Relaxed structures from a DFT study of interstitial O near the interface of amorphous Al2O3 on amorphous InGaZnO4

They can include metastable forms and reference structures, such as a clean host or a free molecule. Learned potentials proposed many of the starting structures, and made any amorphous part.

A periodic cell (Al52Ga20In20O159Zn20, charge -2), relaxed in r2SCAN:
271
Lattice="11 0 0 0 11 0 0 0 25.6374" pbc="T T T"
O 7.583 9.442 0.234
O 0.291 9.886 0.236
Ga 8.34 3.738 0.336
In 2.57 3.909 0.492
Zn 6.981 0.223 0.739
Zn 3.61 0.478 0.724
O 5.705 7.139 0.683
Ga 5.68 5.244 1.127
O 8.929 5.336 1.118
In 3.563 7.462 1.117
O 1.385 7.692 1.131
In 9.42 9.04 1.073
O 5.845 3.198 1.198
In 10.937 6.12 1.196
O 3.826 5.343 1.32
O 3.135 2.158 1.647
O 9.195 2.656 1.582
O 3.319 9.751 1.627
O 0.429 0.905 1.76
Zn 0.098 2.848 1.763
Zn 1.438 9.592 1.878
O 0.986 4.505 2.124
O 5.731 0.241 2.326
O 8.756 10.589 2.407
Ga 5.731 2.079 2.598
O 9.632 7.515 2.574
O 6.32 5.498 2.918
Zn 8.386 5.816 2.992
Ga 10.33 0.257 3.076
O 4.239 7.616 3.135
Ga 2.806 1.98 3.439
Zn 8.799 2.868 3.456
O 0.342 9.676 3.518
In 4.227 9.821 3.527
O 1.06 6.687 3.646
O 7.177 1.986 3.718
O 4.541 2.64 3.927
Ga 1.339 4.818 3.963
Ga 10.731 7.89 4.047
O 1.389 2.886 4.063
Zn 4.894 4.651 4.089
In 7.318 10.878 4.098
O 2.886 0.331 4.199
O 9.236 4.522 4.237
Zn 2.83 7.043 4.347
In 5.961 7.246 4.346
O 6.004 9.309 4.425
O 10.015 1.412 4.462
O 3.12 5.109 4.742
O 7.859 6.832 5.012
Zn 1.55 10.176 5.045
O 2.899 8.806 5.117
Zn 0.065 2.903 5.53
O 6.158 4.151 5.527
O 8.686 10.021 5.467
Ga 5.542 2.409 5.607
O 0.657 4.833 5.723
O 6.354 0.804 5.82
O 10.614 7.963 5.844
In 8.208 4.902 5.992
O 4.96 6.802 6.203
In 9.69 0.553 6.428
In 8.616 8.181 6.573
O 4.007 2.502 6.677
O 0.673 10.714 6.675
In 2.479 4.251 6.823
O 9.533 2.719 6.911
Zn 2.722 0.991 7.03
In 3.763 8.312 6.96
O 1.353 2.405 7.056
Zn 0.214 6.307 7.057
O 4.034 10.439 7.271
O 9.238 6.269 7.434
Zn 5.56 5.466 7.531
O 1.699 7.755 7.64
In 6.31 10.77 7.599
O 7.255 4.458 7.838
O 6.961 8.775 7.771
Ga 0.723 9.316 7.88
O 8.403 0.429 8.079
O 3.981 4.504 8.326
O 6.057 1.762 8.432
O 1.067 4.976 8.375
In 7.97 2.564 8.484
Ga 4.446 2.674 8.62
In 0.009 3.234 8.558
O 10.024 9.101 8.629
O 4.098 8.409 9.041
O 3.293 1.207 9.116
Zn 8.351 5.546 9.066
Ga 3.794 10.295 9.195
O 1.838 9.903 9.34
O 5.738 6.124 9.433
O 10.861 1.37 9.541
O 9.248 3.843 9.632
Zn 2.128 7.785 9.626
In 6.178 8.162 9.65
O 5.634 10.407 9.788
In 9.381 10.978 9.906
Zn 1.575 0.762 10.033
Ga 9.837 7.96 10.142
O 8.178 7.131 10.215
Ga 4.339 5.119 10.315
O 4.989 3.138 10.414
O 0.361 7.061 10.438
Zn 6.112 1.284 10.528
O 8.045 1.487 10.546
O 3.048 6.615 10.8
O 2.761 4.117 10.945
O 9.727 9.459 11.29
In 1.217 5.405 11.387
Ga 3.584 2.575 11.65
O 2.202 1.336 11.722
In 9.12 2.901 11.653
Zn 7.306 6.264 11.887
O 3.406 9.368 11.898
O 10.954 3.805 12.009
O 5.229 5.822 12.02
Ga 4.187 7.496 11.997
O 5.898 8.384 11.972
O 5.233 1.17 12.242
O 8.148 4.634 12.381
Zn 5.046 10.298 12.421
O 10.167 1.27 12.802
Ga 1.01 1.278 13.099
O 8.331 7.764 13.149
Ga 9.816 8.922 13.06
O 4.005 3.115 13.323
O 0.574 8.244 13.411
Ga 2.304 9.124 13.367
Zn 4.365 4.957 13.535
O 0.886 5.523 13.611
O 3.284 7.33 13.576
Ga 5.71 2.333 13.713
O 7.684 2.31 13.705
Al 0.083 3.984 13.778
Ga 6.742 8.414 13.771
O 1.507 10.747 13.977
Al 7.884 4.172 14.069
O 6.287 10.166 14.056
O 1.131 2.676 14.282
O 6.08 4.157 14.345
O 9.54 9.981 14.522
Al 0.739 6.922 14.618
In 9.233 1.144 14.724
O 9.588 3.857 14.765
O 7.694 5.694 15.069
O 3.131 9.234 15.143
O 5.803 7.586 15.214
O 5.365 1.516 15.409
O 4.176 5.703 15.432
Al 3.704 7.504 15.375
O 10.28 7.238 15.568
Al 6.209 10.97 15.625
Al 5.957 5.517 15.688
Al 1.966 10.439 15.709
O 2.011 6.771 15.797
O 3.099 3.414 15.981
Al 9.893 8.996 15.95
Al 1.434 2.545 16.089
O 7.855 0.332 16.192
Al 2.535 5.071 16.186
Al 8.743 6.536 16.174
O 2.261 1.011 16.334
O 10.572 1.896 16.337
O 0.747 4.272 16.435
O 8.284 8.304 16.402
O 0.478 9.677 16.428
Al 4.633 2.763 16.503
Al 9.923 3.583 16.666
O 5.585 9.768 16.773
O 5.776 4.094 16.913
Al 6.565 8.201 16.903
O 8.14 2.812 17.201
O 9.028 5.127 17.242
O 4.024 7.692 17.323
O 6.79 6.38 17.354
Al 7.354 4.324 17.648
O 2.757 10.165 17.723
Al 7.956 1.157 17.758
Al 4.251 9.344 17.849
O 2.637 5.24 17.949
O 4.322 1.884 17.982
Al 1 9.57 18.142
Al 2.653 1.043 18.191
O 1.559 2.526 18.155
Al 2.811 6.907 18.381
Al 1.167 4.316 18.521
O 10.326 3.465 18.553
O 1.427 7.939 18.604
O 6.55 0.538 18.662
O 6.775 8.499 18.704
O 10.258 9.082 18.684
O 9.374 0.807 18.762
Al 10.939 1.795 18.783
O 0.901 0.187 18.91
O 0.146 5.741 18.902
Al 7.249 6.79 19.139
Al 9.504 5.021 19.243
Al 10.738 7.421 19.321
O 7.529 4.707 19.365
O 8.98 6.82 19.367
Al 5.161 1.49 19.509
O 4.598 9.349 19.647
Al 9.527 10.31 19.704
Al 6.431 9.964 19.79
O 3.365 0.865 19.948
O 3.511 6.764 19.999
O 1.885 4.25 20.338
O 5.998 6.376 20.345
O 6.03 2.783 20.481
O 8.03 10.17 20.535
O 0.464 1.888 20.555
Al 1.017 0.174 20.793
Al 6.205 4.61 20.787
Al 4.899 7.753 20.77
O 5.619 0.332 20.9
O 2.095 9.725 20.886
O 9.819 4.683 20.975
Al 2.983 5.454 21.047
O 0.151 7.443 21.047
Al 3.791 10.438 20.986
O 10.461 10.386 21.156
Al 1.35 3.021 21.489
O 6.254 8.754 21.479
O 4.413 4.552 21.629
Al 6.634 1.642 21.847
Al 0.109 5.752 21.848
Al 1.706 8.144 21.806
O 3.671 8.264 22.039
O 1.891 6.264 22.184
Al 7.629 9.603 22.159
O 8.298 2.323 22.281
O 7.219 4.84 22.318
Al 8.905 4.188 22.415
O 2.729 2.441 22.517
O 1.061 0.413 22.605
O 0.495 3.976 22.672
O 3.917 10.926 22.791
Al 4.181 3.361 22.925
Al 10.643 10.219 22.93
O 7.02 0.081 23.037
O 9.084 9.053 23.027
O 5.649 2.393 23.148
O 9.805 5.919 23.105
O 0.789 8.814 23.303
Al 2.524 0.848 23.355
O 5.048 6.406 23.608
Al 6.598 5.719 23.736
Al 4.171 7.877 23.664
Al 9.29 7.433 23.787
Al 5.39 10.797 23.78
Al 8.735 1.71 23.906
O 10.031 0.524 24.218
O 9.352 3.523 24.224
O 7.594 7.126 24.223
O 5.384 9.089 24.28
Al 0.136 3.911 24.363
O 4.08 3.46 24.692
O 2.852 8.01 24.788
O 2.199 0.509 25.012
Al 5.743 2.635 25.046
Al 1.064 8.357 25.036
O 6.705 4.557 25.11
O 5.234 0.792 25.246
O 7.535 1.935 25.216
O 0.995 5.162 25.208
Al 6.569 8.176 25.238
O 10.268 7.636 25.252
O 0.653 2.562 25.376
Al 0.486 0.724 25.534

A periodic cell (Al52Ga20In20O159Zn20), relaxed in r2SCAN:
271
Lattice="11 0 0 0 11 0 0 0 25.6374" pbc="T T T"
O 7.58 9.479 0.222
O 0.29 9.914 0.234
Ga 8.302 3.749 0.314
In 2.573 3.944 0.492
Zn 6.952 0.253 0.673
Zn 3.566 0.536 0.686
O 5.713 7.183 0.667
Ga 5.696 5.295 1.082
O 8.968 5.323 1.103
In 3.58 7.505 1.085
O 1.391 7.715 1.14
In 9.418 9.085 1.053
O 5.849 3.222 1.173
In 10.948 6.139 1.183
O 3.841 5.38 1.312
O 3.09 2.201 1.638
O 9.087 2.655 1.605
Zn 10.99 2.887 1.638
O 3.353 9.8 1.587
O 0.415 0.965 1.737
Zn 1.475 9.642 1.84
O 0.93 4.464 2.185
O 5.824 0.276 2.339
O 9.643 7.539 2.541
O 8.802 10.596 2.457
Ga 5.802 2.107 2.57
O 6.394 5.544 2.87
Zn 8.446 5.807 2.965
Ga 10.376 0.296 3.083
O 4.298 7.686 3.094
Ga 2.845 2.016 3.432
Zn 8.853 2.871 3.506
O 0.406 9.722 3.495
In 4.281 9.868 3.482
O 1.053 6.711 3.707
O 7.167 2.07 3.814
O 4.598 2.668 3.888
Zn 4.992 4.68 3.983
Ga 1.342 4.867 3.973
Ga 10.736 7.976 3.976
O 2.905 0.345 4.133
In 7.383 10.905 4.123
O 9.352 4.54 4.264
Zn 2.873 7.112 4.277
In 6.031 7.307 4.301
O 1.639 2.999 4.362
O 10.109 1.46 4.48
O 6.032 9.373 4.455
O 3.208 5.181 4.562
O 7.929 6.882 5.003
Zn 1.609 10.187 5.035
O 2.963 8.829 5.128
Ga 5.714 2.402 5.501
O 6.178 4.207 5.529
O 8.773 10.045 5.469
Zn 0.111 2.952 5.646
O 10.655 8.112 5.776
O 6.586 0.87 5.933
O 0.848 4.898 5.895
In 8.266 4.974 5.968
O 5.062 6.817 6.138
In 2.787 4.022 6.37
In 9.768 0.536 6.473
O 4.139 2.301 6.58
In 8.666 8.225 6.596
Zn 0.288 6.523 6.74
O 0.823 10.737 6.724
In 3.874 8.289 6.937
O 9.706 2.623 7.01
Zn 2.726 0.918 7.114
O 1.48 2.499 7.153
O 4.13 10.396 7.317
Zn 5.634 5.393 7.403
O 9.404 6.284 7.388
O 1.742 7.678 7.609
In 6.344 10.803 7.663
O 7.409 4.43 7.804
O 7.03 8.793 7.796
Ga 0.809 9.286 7.892
O 3.987 4.49 8.005
O 8.428 0.402 8.124
In 8.073 2.541 8.498
Ga 4.415 2.707 8.534
O 6.071 1.854 8.635
O 10.106 9.036 8.603
In 0.237 3.028 8.776
Zn 8.541 5.495 9.028
O 4.188 8.325 9.039
O 3.316 1.17 9.134
Ga 3.868 10.219 9.231
O 5.905 6.089 9.306
O 1.942 9.76 9.353
O 10.948 1.1 9.535
O 9.431 3.783 9.623
Zn 2.267 7.616 9.578
In 6.289 8.129 9.655
O 5.696 10.373 9.812
O 1.696 3.895 9.947
In 9.352 10.905 9.961
Ga 9.973 7.884 10.111
Zn 1.632 0.499 10.155
O 8.307 7.053 10.205
O 4.565 3.392 10.358
Ga 4.699 5.26 10.411
O 0.489 6.929 10.358
Zn 6.107 1.254 10.549
O 8.069 1.482 10.575
O 3.212 6.429 10.765
Ga 2.88 2.993 11.113
O 9.73 9.351 11.275
In 1.258 5.355 11.554
O 2.21 1.407 11.713
In 9.208 2.819 11.695
O 3.427 9.379 11.829
Zn 7.496 6.246 11.933
Ga 4.233 7.471 12.018
O 5.913 8.435 11.971
O 5.427 5.889 12.072
O 10.962 3.737 12.168
O 5.327 1.166 12.277
O 2.872 4.266 12.406
O 8.216 4.555 12.37
Zn 5.081 10.284 12.398
O 10.216 1.108 12.757
Ga 1.023 1.332 13.098
Ga 9.799 8.896 13.064
O 8.335 7.678 13.2
Ga 2.32 9.171 13.318
O 0.573 8.295 13.357
Zn 4.329 4.685 13.521
O 3.232 7.392 13.527
Ga 6.078 1.983 13.703
O 0.729 5.595 13.691
O 7.936 2.197 13.754
Ga 6.728 8.355 13.775
O 6.01 3.8 13.908
Al 0.012 4.035 13.908
O 1.545 10.788 13.944
Al 7.812 4.1 14.026
O 6.382 10.121 14.074
O 0.998 2.652 14.367
O 9.495 9.898 14.544
Al 0.68 7.034 14.606
In 9.377 1.009 14.755
O 9.493 3.979 14.848
O 3.746 3.034 14.858
O 7.44 5.597 15.028
O 3.152 9.28 15.108
O 5.71 7.578 15.223
Al 3.66 7.543 15.326
O 5.629 1.379 15.429
O 4.068 5.691 15.367
O 10.221 7.26 15.552
Al 1.968 10.457 15.685
Al 6.371 10.826 15.689
Al 5.795 5.692 15.828
O 1.952 6.888 15.779
O 2.93 3.461 16.013
Al 8.687 6.466 15.978
Al 9.806 8.989 16.049
Al 2.374 5.19 16.139
Al 1.251 2.518 16.151
O 8.005 0.192 16.288
O 2.198 1.049 16.311
Al 4.734 2.662 16.33
O 8.176 8.197 16.339
O 10.483 1.913 16.398
O 0.661 4.309 16.408
O 0.447 9.698 16.377
Al 9.796 3.613 16.685
O 5.749 4.084 16.732
O 5.58 9.726 16.797
Al 6.509 8.169 16.959
O 8.061 2.816 17.21
O 8.899 5.173 17.2
O 3.967 7.702 17.3
O 6.58 6.364 17.402
Al 7.262 4.341 17.615
O 2.723 10.194 17.667
Al 7.951 1.159 17.776
Al 4.203 9.354 17.831
O 4.313 1.911 17.867
O 2.558 5.277 17.893
Al 2.635 1.081 18.141
O 1.504 2.566 18.121
Al 0.962 9.607 18.092
Al 2.752 6.938 18.37
O 10.26 3.503 18.54
Al 1.105 4.357 18.521
O 6.516 0.543 18.625
O 1.372 7.983 18.59
O 10.169 9.105 18.568
O 6.762 8.493 18.727
O 9.341 0.85 18.813
Al 10.888 1.826 18.795
O 0.864 0.211 18.881
O 0.076 5.777 18.857
Al 9.439 5.057 19.24
Al 7.194 6.779 19.168
O 7.458 4.74 19.336
Al 10.678 7.452 19.291
Al 5.139 1.52 19.436
O 8.924 6.841 19.386
O 4.56 9.368 19.621
Al 9.486 10.312 19.677
Al 6.396 9.973 19.783
O 3.364 0.913 19.864
O 3.465 6.78 19.972
O 1.839 4.284 20.308
O 5.988 2.807 20.441
O 5.945 6.393 20.374
O 0.443 1.91 20.538
O 7.996 10.185 20.522
Al 0.977 0.186 20.767
Al 6.145 4.626 20.79
Al 4.849 7.779 20.76
O 5.581 0.362 20.861
O 2.093 9.772 20.867
Al 3.779 10.504 20.939
O 9.78 4.709 20.962
Al 2.94 5.481 21.038
O 0.121 7.476 21.011
O 10.446 10.357 21.112
Al 1.32 3.05 21.471
O 6.202 8.791 21.466
O 4.365 4.571 21.62
Al 6.596 1.664 21.812
Al 0.071 5.786 21.829
Al 1.682 8.174 21.784
O 3.625 8.255 22.029
Al 7.593 9.62 22.145
O 8.265 2.342 22.249
O 1.844 6.288 22.167
O 7.185 4.854 22.304
Al 8.867 4.197 22.396
O 2.695 2.457 22.489
O 1.009 0.432 22.579
O 0.472 4.007 22.653
O 3.885 10.953 22.756
Al 4.142 3.377 22.912
Al 10.608 10.226 22.901
O 6.986 0.107 23.011
O 9.056 9.076 23.01
O 5.616 2.414 23.121
O 9.792 5.941 23.104
Al 2.482 0.861 23.317
O 0.764 8.835 23.287
O 5.025 6.426 23.618
Al 4.15 7.898 23.649
Al 6.582 5.755 23.716
Al 5.355 10.823 23.75
Al 9.281 7.46 23.776
Al 8.706 1.722 23.87
O 9.995 0.53 24.201
O 9.319 3.542 24.201
O 7.581 7.16 24.202
Al 0.103 3.949 24.338
O 5.364 9.118 24.261
O 4.058 3.476 24.681
O 2.834 8.04 24.778
O 2.166 0.548 24.98
Al 5.717 2.651 25.017
Al 1.05 8.383 25.022
O 6.698 4.601 25.099
O 5.205 0.815 25.228
O 7.507 1.956 25.179
O 0.995 5.16 25.229
O 10.265 7.662 25.244
Al 6.564 8.218 25.212
O 0.591 2.584 25.343
Al 0.453 0.748 25.502

A periodic cell (Al52Ga20In20O159Zn20), relaxed in r2SCAN:
271
Lattice="11 0 0 0 11 0 0 0 25.6374" pbc="T T T"
O 7.582 9.484 0.224
Ga 8.302 3.755 0.32
O 0.285 9.921 0.252
In 2.577 3.947 0.494
Zn 6.957 0.256 0.682
Zn 3.566 0.532 0.682
O 5.716 7.191 0.669
Ga 5.699 5.303 1.077
O 8.975 5.327 1.107
In 3.584 7.511 1.083
O 1.396 7.721 1.142
In 9.417 9.089 1.053
O 5.858 3.229 1.176
In 10.954 6.146 1.176
O 3.845 5.384 1.315
O 3.099 2.198 1.638
O 9.088 2.657 1.608
Zn 10.99 2.893 1.647
O 3.35 9.81 1.601
O 0.42 0.973 1.75
Zn 1.474 9.642 1.85
O 0.934 4.471 2.176
O 5.826 0.279 2.347
O 9.641 7.545 2.538
O 8.798 10.605 2.454
Ga 5.793 2.111 2.567
O 6.397 5.549 2.866
Zn 8.452 5.811 2.966
Ga 10.372 0.3 3.085
O 4.301 7.692 3.089
Ga 2.844 2.014 3.43
Zn 8.847 2.874 3.505
O 0.398 9.724 3.497
In 4.274 9.87 3.496
O 1.046 6.709 3.701
O 7.157 2.084 3.816
O 4.594 2.677 3.885
Zn 4.986 4.688 3.97
Ga 1.331 4.867 3.967
Ga 10.733 7.976 3.974
In 7.382 10.912 4.119
O 2.907 0.353 4.164
O 1.624 2.996 4.34
O 9.361 4.538 4.263
Zn 2.873 7.105 4.261
In 6.04 7.314 4.284
O 10.096 1.457 4.485
O 6.033 9.379 4.459
O 3.199 5.176 4.551
O 7.936 6.879 4.992
Zn 1.598 10.177 5.036
O 2.948 8.818 5.118
Ga 5.724 2.414 5.491
O 6.177 4.224 5.522
O 8.768 10.043 5.465
Zn 0.108 2.938 5.628
O 10.655 8.106 5.775
O 6.602 0.886 5.93
O 0.842 4.892 5.891
In 8.279 4.975 5.967
O 5.05 6.808 6.1
In 2.783 4.023 6.359
In 9.765 0.525 6.481
O 4.15 2.316 6.567
In 8.668 8.221 6.587
Zn 0.282 6.514 6.741
O 0.813 10.726 6.722
In 3.865 8.262 6.923
Zn 2.748 0.918 7.049
O 9.713 2.615 7.014
O 1.487 2.486 7.123
Zn 5.636 5.37 7.347
O 4.135 10.377 7.257
O 9.398 6.282 7.392
O 1.735 7.664 7.609
In 6.355 10.796 7.637
O 7.422 4.408 7.792
O 7.029 8.786 7.772
Ga 0.806 9.278 7.893
O 3.978 4.497 7.998
O 8.429 0.394 8.135
In 8.076 2.534 8.507
Ga 4.402 2.712 8.536
O 6.063 1.869 8.628
O 10.103 9.031 8.605
In 0.225 3.014 8.733
Zn 8.521 5.49 9.031
O 4.179 8.319 9.03
O 3.318 1.157 9.076
O 5.908 6.101 9.216
Ga 3.862 10.219 9.153
O 1.95 9.754 9.34
O 10.944 1.096 9.518
O 9.443 3.783 9.635
Zn 2.25 7.575 9.572
In 6.296 8.126 9.634
O 5.683 10.365 9.752
O 1.65 3.884 9.939
In 9.361 10.902 9.984
Zn 1.647 0.519 10.099
Ga 9.953 7.878 10.109
O 8.286 7.052 10.21
Ga 4.704 5.292 10.335
O 0.456 6.896 10.333
O 4.509 3.428 10.359
Zn 6.109 1.212 10.505
O 8.062 1.48 10.569
O 3.21 6.419 10.767
Ga 2.847 3.023 11.138
O 9.753 9.337 11.282
In 1.068 5.277 11.531
O 2.235 1.385 11.678
In 9.246 2.777 11.695
Ga 4.236 7.542 11.95
O 3.333 9.303 11.889
O 5.466 5.958 11.964
Zn 7.511 6.248 11.983
O 5.881 8.539 11.957
O 5.263 1.159 12.196
O 0.022 3.556 12.269
O 8.368 4.594 12.373
Zn 4.953 10.306 12.392
O 2.693 4.242 12.468
O 10.183 0.984 12.711
Ga 0.982 1.279 13.012
Ga 9.774 8.935 13.087
O 8.275 7.761 13.195
Ga 2.218 9.117 13.348
Zn 3.915 5.28 13.398
O 0.528 8.25 13.419
Ga 6.119 1.848 13.62
O 6.185 3.724 13.553
O 0.52 5.607 13.604
O 3.377 7.21 13.552
O 7.948 2.135 13.689
Ga 6.678 8.461 13.774
O 1.529 10.763 13.925
Al 7.975 4.071 14.005
Al 0.132 3.964 14.056
O 6.26 10.236 14.079
O 1.022 2.475 14.367
O 5.208 4.323 14.413
O 9.496 9.927 14.584
Al 0.57 6.948 14.66
In 9.429 1.049 14.79
O 9.528 3.746 14.857
O 7.506 5.499 15.028
O 3.08 9.204 15.074
O 5.744 7.594 15.201
O 5.415 1.519 15.326
Al 3.614 7.516 15.419
O 10.139 7.23 15.621
Al 5.8 5.576 15.745
O 4.051 5.799 15.702
O 1.9 6.8 15.747
Al 1.95 10.446 15.668
Al 6.221 10.958 15.699
O 3.053 3.436 15.903
Al 1.44 2.535 16.115
O 0.675 4.276 16.103
Al 8.559 6.503 16.116
Al 9.809 8.976 16.063
O 7.874 0.328 16.217
Al 2.433 5.088 16.193
O 2.277 1.008 16.313
Al 4.615 2.8 16.378
O 8.151 8.298 16.354
O 0.454 9.679 16.38
O 10.582 1.868 16.517
Al 9.872 3.587 16.69
O 5.514 9.776 16.782
O 5.784 4.07 16.854
Al 6.469 8.208 16.905
O 8.132 2.811 17.246
O 8.967 5.142 17.214
O 6.735 6.386 17.312
O 3.944 7.736 17.357
Al 7.322 4.315 17.632
O 2.723 10.177 17.694
Al 7.936 1.159 17.776
O 4.335 1.907 17.884
O 2.482 5.252 17.95
Al 4.204 9.367 17.889
Al 2.663 1.074 18.145
O 1.566 2.592 18.096
Al 0.976 9.597 18.093
Al 2.741 6.915 18.394
O 10.348 3.525 18.531
O 6.515 0.533 18.639
O 1.371 7.974 18.606
O 10.184 9.108 18.576
Al 10.907 1.795 18.653
Al 1.146 4.314 18.708
O 6.701 8.497 18.698
O 9.338 0.829 18.785
O 0.876 0.211 18.856
O 0.114 5.766 18.949
Al 7.204 6.797 19.13
Al 9.457 5.065 19.233
O 7.489 4.752 19.341
O 8.937 6.859 19.342
Al 10.691 7.459 19.306
Al 5.148 1.529 19.449
O 4.558 9.378 19.665
Al 9.49 10.315 19.673
Al 6.394 9.974 19.793
O 3.372 0.915 19.88
O 3.465 6.765 19.996
O 5.954 6.398 20.34
O 6.004 2.817 20.449
O 1.88 4.253 20.396
O 0.456 1.928 20.469
O 8.001 10.158 20.515
Al 0.973 0.214 20.739
Al 6.169 4.637 20.784
Al 4.855 7.777 20.766
O 5.595 0.372 20.879
O 2.083 9.79 20.878
O 9.773 4.723 20.963
O 0.107 7.502 21.037
Al 3.773 10.51 20.957
Al 2.958 5.487 21.094
O 10.446 10.384 21.11
Al 1.301 3.001 21.512
O 6.21 8.781 21.48
O 4.392 4.583 21.65
Al 6.609 1.673 21.817
Al 0.063 5.796 21.827
Al 1.676 8.192 21.793
O 3.621 8.259 22.033
Al 7.602 9.618 22.148
O 1.829 6.296 22.185
O 8.275 2.349 22.259
O 7.196 4.865 22.308
Al 8.88 4.202 22.405
O 2.704 2.462 22.52
O 1.002 0.492 22.558
O 0.434 3.981 22.66
O 3.886 10.954 22.768
Al 4.157 3.376 22.923
Al 10.614 10.253 22.894
O 7.004 0.109 23.017
O 9.069 9.085 23.01
O 5.625 2.405 23.132
O 9.794 5.943 23.112
Al 2.48 0.861 23.324
O 0.78 8.878 23.296
O 5.035 6.448 23.622
Al 6.588 5.764 23.716
Al 4.154 7.918 23.652
Al 9.287 7.468 23.775
Al 5.366 10.838 23.75
Al 8.707 1.724 23.88
O 10.003 0.538 24.208
O 9.316 3.545 24.223
O 7.588 7.169 24.204
O 5.368 9.133 24.265
Al 0.099 3.948 24.35
O 4.072 3.484 24.691
O 2.838 8.054 24.782
O 2.158 0.535 24.982
Al 5.723 2.651 25.025
Al 1.054 8.402 25.026
O 6.703 4.612 25.102
O 5.207 0.818 25.236
O 7.508 1.955 25.189
O 1.002 5.162 25.224
O 10.276 7.669 25.24
Al 6.565 8.225 25.21
O 0.598 2.586 25.355
Al 0.452 0.752 25.515
